Relaxed structures from a DFT study of the Cu vacancy on Al-terminated D513 Cu2Al3(0001)

They can include metastable forms and reference structures, such as a clean host or a free molecule. Learned potentials proposed many of the starting structures, and made any amorphous part.

A slab (Al54Cu35), relaxed in r2SCAN with the first 36 atoms held:
89
Lattice="6.1526 -10.6565 0 6.1526 10.6565 0 0 0 24" pbc="T T F"
Cu 6.153 -5.92 6.5
Cu 4.102 -2.368 6.5
Cu 8.203 -2.368 6.5
Cu 2.051 1.184 6.5
Cu 6.153 1.184 6.5
Cu 10.254 1.184 6.5
Cu 4.102 4.736 6.5
Cu 8.203 4.736 6.5
Cu 6.153 8.288 6.5
Al 4.102 -7.104 7.297
Al 2.051 -3.552 7.297
Al 6.153 -3.552 7.297
Al 0 0 7.297
Al 4.102 0 7.297
Al 8.203 0 7.297
Al 2.051 3.552 7.297
Al 6.153 3.552 7.297
Al 4.102 7.104 7.297
Cu 6.153 -8.288 8.094
Cu 4.102 -4.736 8.094
Cu 8.203 -4.736 8.094
Cu 2.051 -1.184 8.094
Cu 6.153 -1.184 8.094
Cu 10.254 -1.184 8.094
Cu 4.102 2.368 8.094
Cu 8.203 2.368 8.094
Cu 6.153 5.92 8.094
Al 6.153 -5.92 9.045
Al 4.102 -2.368 9.045
Al 8.203 -2.368 9.045
Al 2.051 1.184 9.045
Al 6.153 1.184 9.045
Al 10.254 1.184 9.045
Al 4.102 4.736 9.045
Al 8.203 4.736 9.045
Al 6.153 8.288 9.045
Al 6.155 -8.288 10.629
Al 4.102 -4.736 10.64
Al 8.204 -4.734 10.626
Al 2.053 -1.18 10.626
Al 6.15 -1.18 10.626
Al 10.254 -1.186 10.61
Al 4.102 2.363 10.614
Al 8.201 2.368 10.629
Al 6.152 5.923 10.626
Cu 4.102 4.73 11.449
Cu 6.165 -5.923 11.47
Cu 4.102 -2.351 11.461
Cu 8.208 -2.367 11.46
Cu 2.064 1.182 11.458
Cu 6.139 1.182 11.458
Cu 10.254 1.186 11.455
Cu 8.191 4.734 11.47
Cu 6.148 8.29 11.46
Al 6.153 -10.653 12.304
Al 4.102 -7.104 12.313
Al 2.059 -3.542 12.311
Al 6.145 -3.542 12.311
Al 8.203 0.003 12.304
Al 2.068 3.554 12.289
Al 6.135 3.554 12.289
Al 4.102 7.075 12.313
Al 4.102 0.007 12.363
Al 8.215 -2.365 13.941
Al 1.99 1.226 13.923
Al 6.213 1.226 13.923
Al 10.254 1.2 13.946
Al 4.102 4.7 13.945
Al 6.141 8.291 13.941
Al 6.118 -5.895 13.963
Al 4.102 -2.346 13.956
Al 8.238 4.762 13.963
Cu 8.161 -7.081 14.735
Cu 6.194 3.576 14.735
Cu 4.102 -7.084 14.777
Cu 2.06 -3.534 14.77
Cu 6.144 -3.534 14.77
Cu 8.23 0.006 14.77
Cu 12.278 0.006 14.77
Cu 4.102 7.104 14.78
Al 4.102 0.177 15.137
Al 6.118 -8.287 15.426
Al 4.102 -4.709 15.44
Al 8.193 -4.716 15.39
Al 10.254 -1.182 15.429
Al 8.237 2.37 15.425
Al 6.163 5.941 15.39
Al 1.939 -1.223 15.495
Al 6.264 -1.223 15.495

A slab (Al54Cu35), relaxed in r2SCAN with the first 36 atoms held:
89
Lattice="6.1526 -10.6565 0 6.1526 10.6565 0 0 0 24" pbc="T T F"
Cu 6.153 -5.92 6.5
Cu 4.102 -2.368 6.5
Cu 8.203 -2.368 6.5
Cu 2.051 1.184 6.5
Cu 6.153 1.184 6.5
Cu 10.254 1.184 6.5
Cu 4.102 4.736 6.5
Cu 8.203 4.736 6.5
Cu 6.153 8.288 6.5
Al 4.102 -7.104 7.297
Al 2.051 -3.552 7.297
Al 6.153 -3.552 7.297
Al 0 0 7.297
Al 4.102 0 7.297
Al 8.203 0 7.297
Al 2.051 3.552 7.297
Al 6.153 3.552 7.297
Al 4.102 7.104 7.297
Cu 6.153 -8.288 8.094
Cu 4.102 -4.736 8.094
Cu 8.203 -4.736 8.094
Cu 2.051 -1.184 8.094
Cu 6.153 -1.184 8.094
Cu 10.254 -1.184 8.094
Cu 4.102 2.368 8.094
Cu 8.203 2.368 8.094
Cu 6.153 5.92 8.094
Al 6.153 -5.92 9.045
Al 4.102 -2.368 9.045
Al 8.203 -2.368 9.045
Al 2.051 1.184 9.045
Al 6.153 1.184 9.045
Al 10.254 1.184 9.045
Al 4.102 4.736 9.045
Al 8.203 4.736 9.045
Al 6.153 8.288 9.045
Al 6.158 -8.295 10.63
Al 4.099 -4.728 10.63
Al 8.2 -4.739 10.631
Al 2.056 -1.181 10.619
Al 6.144 -1.177 10.629
Al 10.259 -1.18 10.619
Al 4.103 2.357 10.63
Al 8.201 2.367 10.619
Al 6.159 5.923 10.618
Cu 8.202 -2.354 11.448
Cu 10.252 1.189 11.443
Cu 4.114 4.728 11.448
Cu 8.206 4.732 11.444
Cu 6.136 -5.93 11.46
Cu 4.097 -2.346 11.485
Cu 2.067 1.169 11.484
Cu 6.148 1.181 11.473
Cu 6.161 8.294 11.454
Al 6.153 -3.552 12.297
Al 8.21 0.011 12.28
Al 12.286 0.013 12.311
Al 10.238 3.543 12.288
Al 2.051 3.553 12.298
Al 6.165 3.552 12.281
Al 4.104 7.106 12.282
Al 8.205 7.081 12.31
Al 4.128 0.015 12.41
Al 6.181 -5.904 13.946
Al 8.222 -2.421 13.91
Al 10.223 1.206 13.933
Al 8.207 4.699 13.933
Al 4.065 4.779 13.909
Al 6.131 8.276 13.928
Al 4.11 -2.394 13.973
Al 2.034 1.204 13.973
Al 6.256 1.245 13.969
Cu 4.128 -7.09 14.732
Cu 8.235 -0.041 14.72
Cu 6.135 3.602 14.722
Cu 8.19 -7.084 14.757
Cu 6.163 -3.574 14.756
Cu 10.248 -3.556 14.753
Cu 12.288 0.009 14.775
Cu 8.202 7.084 14.773
Al 4.125 0.014 15.258
Al 6.153 -8.275 15.393
Al 4.113 -4.741 15.393
Al 10.256 -1.212 15.401
Al 6.13 5.935 15.402
Al 8.214 -4.73 15.458
Al 1.885 -1.281 15.505
Al 6.335 -1.299 15.505
Al 4.095 2.586 15.507

A slab (Al54Cu35), relaxed in r2SCAN with the first 36 atoms held:
89
Lattice="6.1526 -10.6565 0 6.1526 10.6565 0 0 0 24" pbc="T T F"
Cu 6.153 -5.92 6.5
Cu 4.102 -2.368 6.5
Cu 8.203 -2.368 6.5
Cu 2.051 1.184 6.5
Cu 6.153 1.184 6.5
Cu 10.254 1.184 6.5
Cu 4.102 4.736 6.5
Cu 8.203 4.736 6.5
Cu 6.153 8.288 6.5
Al 4.102 -7.104 7.297
Al 2.051 -3.552 7.297
Al 6.153 -3.552 7.297
Al 0 0 7.297
Al 4.102 0 7.297
Al 8.203 0 7.297
Al 2.051 3.552 7.297
Al 6.153 3.552 7.297
Al 4.102 7.104 7.297
Cu 6.153 -8.288 8.094
Cu 4.102 -4.736 8.094
Cu 8.203 -4.736 8.094
Cu 2.051 -1.184 8.094
Cu 6.153 -1.184 8.094
Cu 10.254 -1.184 8.094
Cu 4.102 2.368 8.094
Cu 8.203 2.368 8.094
Cu 6.153 5.92 8.094
Al 6.153 -5.92 9.045
Al 4.102 -2.368 9.045
Al 8.203 -2.368 9.045
Al 2.051 1.184 9.045
Al 6.153 1.184 9.045
Al 10.254 1.184 9.045
Al 4.102 4.736 9.045
Al 8.203 4.736 9.045
Al 6.153 8.288 9.045
Al 6.157 -8.291 10.634
Al 4.101 -4.73 10.634
Al 8.206 -4.734 10.612
Al 2.055 -1.181 10.622
Al 6.148 -1.181 10.621
Al 10.254 -1.187 10.612
Al 4.101 2.364 10.622
Al 8.197 2.365 10.634
Al 6.15 5.922 10.612
Cu 6.151 -5.92 11.456
Cu 8.206 -2.369 11.451
Cu 4.101 -2.336 11.479
Cu 2.078 1.169 11.478
Cu 6.124 1.168 11.478
Cu 10.254 1.186 11.456
Cu 4.101 4.74 11.452
Cu 8.204 4.736 11.456
Cu 6.149 8.287 11.452
Al 4.101 -7.104 12.322
Al 8.208 -7.089 12.297
Al 6.167 -3.555 12.297
Al 8.214 -0.011 12.297
Al 12.294 -0.011 12.297
Al 6.148 3.567 12.297
Al 4.101 7.105 12.314
Al 8.188 7.101 12.297
Al 4.101 0 12.523
Al 4.102 -2.45 13.939
Al 8.247 -2.393 13.94
Al 1.978 1.226 13.939
Al 6.224 1.225 13.939
Al 4.101 4.787 13.94
Al 6.109 8.264 13.94
Al 6.153 -5.919 13.953
Al 10.254 1.183 13.953
Al 8.202 4.738 13.953
Cu 4.101 -7.104 14.774
Cu 8.194 -7.101 14.768
Cu 6.151 -3.561 14.767
Cu 8.21 0.006 14.767
Cu 12.298 0.007 14.767
Cu 6.161 3.555 14.768
Cu 4.101 7.105 14.801
Cu 8.205 7.096 14.768
Al 2.055 -1.181 15.18
Al 6.148 -1.181 15.182
Al 4.101 2.363 15.179
Al 6.12 -8.27 15.449
Al 4.101 -4.772 15.449
Al 8.197 -4.739 15.448
Al 10.254 -1.177 15.448
Al 8.234 2.386 15.449
Al 6.159 5.917 15.448

A slab (Al54Cu35), relaxed in r2SCAN with the first 36 atoms held:
89
Lattice="6.1526 -10.6565 0 6.1526 10.6565 0 0 0 24" pbc="T T F"
Cu 6.153 -5.92 6.5
Cu 4.102 -2.368 6.5
Cu 8.203 -2.368 6.5
Cu 2.051 1.184 6.5
Cu 6.153 1.184 6.5
Cu 10.254 1.184 6.5
Cu 4.102 4.736 6.5
Cu 8.203 4.736 6.5
Cu 6.153 8.288 6.5
Al 4.102 -7.104 7.297
Al 2.051 -3.552 7.297
Al 6.153 -3.552 7.297
Al 0 0 7.297
Al 4.102 0 7.297
Al 8.203 0 7.297
Al 2.051 3.552 7.297
Al 6.153 3.552 7.297
Al 4.102 7.104 7.297
Cu 6.153 -8.288 8.094
Cu 4.102 -4.736 8.094
Cu 8.203 -4.736 8.094
Cu 2.051 -1.184 8.094
Cu 6.153 -1.184 8.094
Cu 10.254 -1.184 8.094
Cu 4.102 2.368 8.094
Cu 8.203 2.368 8.094
Cu 6.153 5.92 8.094
Al 6.153 -5.92 9.045
Al 4.102 -2.368 9.045
Al 8.203 -2.368 9.045
Al 2.051 1.184 9.045
Al 6.153 1.184 9.045
Al 10.254 1.184 9.045
Al 4.102 4.736 9.045
Al 8.203 4.736 9.045
Al 6.153 8.288 9.045
Al 6.157 -8.305 10.623
Al 4.1 -4.736 10.639
Al 8.204 -4.746 10.633
Al 2.055 -1.181 10.625
Al 6.147 -1.172 10.636
Al 10.254 -1.187 10.61
Al 4.097 2.371 10.613
Al 8.208 2.376 10.626
Al 6.157 5.923 10.614
Cu 6.145 1.221 11.444
Cu 6.158 -5.938 11.459
Cu 8.198 -2.368 11.456
Cu 4.11 -2.345 11.475
Cu 2.071 1.173 11.467
Cu 10.251 1.174 11.459
Cu 4.11 4.726 11.452
Cu 8.197 4.736 11.464
Cu 6.153 8.29 11.452
Al 6.144 -3.566 12.299
Al 2.066 -3.542 12.302
Al 0.003 -0.002 12.309
Al 8.208 -0.011 12.304
Al 2.053 3.533 12.286
Al 10.26 3.535 12.296
Al 4.102 7.085 12.283
Al 4.114 0.011 12.362
Al 6.153 3.627 12.37
Al 6.199 1.301 13.802
Al 6.101 -5.951 13.947
Al 8.209 -2.426 13.923
Al 2.008 1.209 13.944
Al 10.244 1.163 13.947
Al 4.023 4.699 13.903
Al 8.241 4.691 13.935
Al 6.152 8.3 13.923
Al 4.125 -2.359 13.977
Cu 8.142 -7.106 14.737
Cu 6.141 -3.621 14.755
Cu 8.211 -0.052 14.793
Cu 12.288 -0.013 14.776
Cu 10.217 3.527 14.784
Cu 4.097 7.053 14.758
Cu 8.21 7.076 14.758
Al 6.153 5.844 15.133
Al 4.163 0.178 15.186
Al 6.106 -8.306 15.431
Al 4.1 -4.75 15.433
Al 8.17 -4.761 15.424
Al 10.266 -1.23 15.405
Al 1.961 -1.249 15.481
Al 8.252 2.334 15.509
Al 6.292 -1.446 15.63
Cu 6.348 0.892 16.109

A slab (Al54Cu35), relaxed in r2SCAN with the first 36 atoms held:
89
Lattice="6.1526 -10.6565 0 6.1526 10.6565 0 0 0 24" pbc="T T F"
Cu 6.153 -5.92 6.5
Cu 4.102 -2.368 6.5
Cu 8.203 -2.368 6.5
Cu 2.051 1.184 6.5
Cu 6.153 1.184 6.5
Cu 10.254 1.184 6.5
Cu 4.102 4.736 6.5
Cu 8.203 4.736 6.5
Cu 6.153 8.288 6.5
Al 4.102 -7.104 7.297
Al 2.051 -3.552 7.297
Al 6.153 -3.552 7.297
Al 0 0 7.297
Al 4.102 0 7.297
Al 8.203 0 7.297
Al 2.051 3.552 7.297
Al 6.153 3.552 7.297
Al 4.102 7.104 7.297
Cu 6.153 -8.288 8.094
Cu 4.102 -4.736 8.094
Cu 8.203 -4.736 8.094
Cu 2.051 -1.184 8.094
Cu 6.153 -1.184 8.094
Cu 10.254 -1.184 8.094
Cu 4.102 2.368 8.094
Cu 8.203 2.368 8.094
Cu 6.153 5.92 8.094
Al 6.153 -5.92 9.045
Al 4.102 -2.368 9.045
Al 8.203 -2.368 9.045
Al 2.051 1.184 9.045
Al 6.153 1.184 9.045
Al 10.254 1.184 9.045
Al 4.102 4.736 9.045
Al 8.203 4.736 9.045
Al 6.153 8.288 9.045
Al 6.158 -8.295 10.625
Al 4.104 -4.738 10.633
Al 8.213 -4.738 10.625
Al 2.054 -1.178 10.615
Al 6.151 -1.177 10.631
Al 10.253 -1.183 10.615
Al 4.1 2.37 10.62
Al 8.196 2.366 10.631
Al 6.149 5.914 10.615
Cu 6.131 1.196 11.436
Cu 6.158 -5.923 11.46
Cu 4.107 -2.353 11.467
Cu 8.202 -2.365 11.467
Cu 2.066 1.177 11.468
Cu 10.251 1.184 11.467
Cu 4.116 4.727 11.467
Cu 8.192 4.723 11.468
Cu 6.151 8.29 11.453
Al 4.123 -7.111 12.309
Al 8.197 -7.1 12.295
Al 2.049 -3.552 12.281
Al 6.17 -3.567 12.309
Al 10.249 -3.548 12.309
Al 8.216 -0.007 12.308
Al 12.3 0.004 12.308
Al 4.074 -0.011 12.438
Al 6.147 3.58 12.441
Al 6.178 1.167 13.787
Al 4.142 -2.425 13.93
Al 2.038 1.222 13.931
Al 4.062 4.733 13.93
Al 8.273 4.731 13.93
Al 6.139 8.296 13.937
Al 6.182 -5.936 13.965
Al 8.201 -2.366 13.969
Al 10.253 1.187 13.97
Cu 2.074 -3.565 14.744
Cu 4.105 -7.111 14.783
Cu 6.161 -3.55 14.784
Cu 0.024 0.005 14.773
Cu 8.171 0.02 14.815
Cu 2.12 3.514 14.805
Cu 4.11 7.083 14.774
Al 2.136 -1.163 15.195
Al 6.176 5.837 15.199
Al 6.155 -8.271 15.439
Al 8.191 -4.745 15.441
Al 10.254 -1.183 15.405
Al 4.233 2.303 15.377
Al 4.141 -4.758 15.454
Al 6.102 -1.217 15.499
Al 8.205 2.431 15.498
Cu 6.241 1.135 16.128

A slab (Al54Cu35), relaxed in r2SCAN with the first 36 atoms held:
89
Lattice="6.1526 -10.6565 0 6.1526 10.6565 0 0 0 24" pbc="T T F"
Cu 6.153 -5.92 6.5
Cu 4.102 -2.368 6.5
Cu 8.203 -2.368 6.5
Cu 2.051 1.184 6.5
Cu 6.153 1.184 6.5
Cu 10.254 1.184 6.5
Cu 4.102 4.736 6.5
Cu 8.203 4.736 6.5
Cu 6.153 8.288 6.5
Al 4.102 -7.104 7.297
Al 2.051 -3.552 7.297
Al 6.153 -3.552 7.297
Al 0 0 7.297
Al 4.102 0 7.297
Al 8.203 0 7.297
Al 2.051 3.552 7.297
Al 6.153 3.552 7.297
Al 4.102 7.104 7.297
Cu 6.153 -8.288 8.094
Cu 4.102 -4.736 8.094
Cu 8.203 -4.736 8.094
Cu 2.051 -1.184 8.094
Cu 6.153 -1.184 8.094
Cu 10.254 -1.184 8.094
Cu 4.102 2.368 8.094
Cu 8.203 2.368 8.094
Cu 6.153 5.92 8.094
Al 6.153 -5.92 9.045
Al 4.102 -2.368 9.045
Al 8.203 -2.368 9.045
Al 2.051 1.184 9.045
Al 6.153 1.184 9.045
Al 10.254 1.184 9.045
Al 4.102 4.736 9.045
Al 8.203 4.736 9.045
Al 6.153 8.288 9.045
Al 6.148 -8.286 10.626
Al 4.102 -4.731 10.642
Al 8.208 -4.732 10.62
Al 2.054 -1.19 10.61
Al 6.155 -1.186 10.627
Al 10.253 -1.19 10.62
Al 4.109 2.368 10.61
Al 8.199 2.365 10.642
Al 6.149 5.922 10.628
Cu 2.053 1.183 11.397
Cu 6.16 -5.92 11.466
Cu 8.213 -2.373 11.47
Cu 4.105 -2.347 11.467
Cu 6.136 1.171 11.468
Cu 10.257 1.177 11.466
Cu 4.104 4.736 11.458
Cu 8.189 4.745 11.477
Cu 6.154 8.287 11.457
Al 2.056 -3.534 12.296
Al 6.148 -3.545 12.312
Al 4.089 0.007 12.344
Al 8.195 0 12.312
Al 6.139 3.539 12.296
Al 2.067 3.578 12.294
Al 10.252 3.553 12.293
Al 4.134 7.085 12.325
Al 6.138 10.629 12.294
Al 1.986 1.222 13.728
Al 6.144 -5.932 13.948
Al 4.097 -2.399 13.948
Al 6.177 1.203 13.948
Al 10.26 1.197 13.948
Al 8.227 -2.382 13.955
Al 4.106 4.665 13.96
Al 8.238 4.717 13.966
Al 6.216 8.319 13.959
Cu 2.076 -3.585 14.738
Cu 6.194 3.547 14.738
Cu 6.176 -3.568 14.778
Cu 0.056 0.047 14.807
Cu 8.229 -0.012 14.778
Cu 2.037 3.481 14.807
Cu 10.246 3.557 14.767
Cu 4.118 7.095 14.777
Al 3.971 0.075 15.133
Al 8.217 -4.779 15.361
Al 4.128 -4.745 15.428
Al 10.299 -1.175 15.361
Al 8.224 2.349 15.427
Al 6.166 5.913 15.354
Al 6.052 -8.23 15.516
Al 6.234 -1.231 15.472
Al 1.977 1.228 16.299
